Relaxed structures from a DFT study of the aqueous oxidation of the Si-Si bond of SiH2(OH)-SiH2CH3 (a cluster model of carbon-doped silicon) by H2O2; 3 further explicit waters

They can include metastable forms and fragments. Learned potentials proposed many of the starting structures.

The reactants' complex (1 C, 16 H, 6 O and 2 Si atoms, singlet), relaxed in B3LYP-D4 in a continuum of water:
25
pbc="F F F"
C -0.211 -0.663 -3.127
Si 0.214 1.145 -2.86
Si 1.5 1.414 -0.909
O 0.838 0.503 0.335
O -1.947 0.276 0.619
O -1.966 -1.075 1.122
O -1.303 -0.639 3.652
O 0.863 0.907 3.06
O 0.437 -2.109 0.197
H -0.822 -1.036 -2.289
H 0.704 -1.274 -3.185
H -0.782 -0.799 -4.06
H -1.032 1.954 -2.733
H 0.977 1.692 -4.018
H 2.912 0.995 -1.128
H 1.504 2.812 -0.41
H 0.829 -0.494 0.23
H -0.983 0.455 0.501
H -1.787 -0.945 2.103
H -1.94 -0.088 4.133
H -0.508 -0.06 3.515
H 1.699 0.565 3.413
H 0.931 0.792 2.083
H 0.363 -2.409 -0.723
H -0.489 -1.92 0.48

The products' complex (1 C, 16 H, 6 O and 2 Si atoms, singlet), relaxed in B3LYP-D4 in a continuum of water:
25
pbc="F F F"
C -1.984 -1.971 0.459
Si -0.335 -2.02 1.307
Si 1.369 -1.169 -1.157
O 1 0.282 -1.831
O 2.232 2.513 -0.716
O 0.826 -1.238 0.399
O -1.429 1.831 1.032
O 1.222 1.41 1.619
O -1.489 1.118 -1.588
H -2.327 -0.933 0.332
H -2.732 -2.515 1.061
H -1.93 -2.447 -0.534
H 0.113 -3.42 1.523
H -0.364 -1.319 2.612
H 0.745 -2.281 -1.911
H 2.841 -1.261 -1.155
H 1.873 1.749 -1.222
H -1.524 1.39 -0.632
H 3.193 2.466 -0.835
H -0.477 1.734 1.292
H -1.641 2.764 1.19
H 1.661 1.874 0.867
H 1.233 0.473 1.349
H 0.041 0.586 -1.796
H -2.117 0.383 -1.664

An intermediate (1 C, 16 H, 6 O and 2 Si atoms, singlet), relaxed in B3LYP-D4 in a continuum of water:
25
pbc="F F F"
C -0.608 2.146 -0.467
Si -1.67 1.283 0.832
Si -1.697 -1.043 0.388
O -0.522 -1.778 -0.668
O -0.004 -2.561 2.02
O -0.459 -1.186 1.759
O 1.889 -1.008 -0.733
O 2.046 0.866 -2.529
O 1.93 -0.052 1.629
H 0.454 1.898 -0.305
H -0.885 1.812 -1.481
H -0.716 3.241 -0.422
H -3.079 1.772 0.705
H -1.205 1.735 2.18
H -2.628 -1.978 1.097
H -2.643 -0.805 -0.828
H 0.905 -1.348 -0.726
H -0.414 -2.74 2.884
H -0.855 -1.864 -1.574
H 2.015 -0.563 0.189
H 1.954 -0.285 -1.444
H 1.238 1.405 -2.496
H 2.086 0.527 -3.438
H 0.997 -0.387 1.775
H 1.871 0.915 1.655
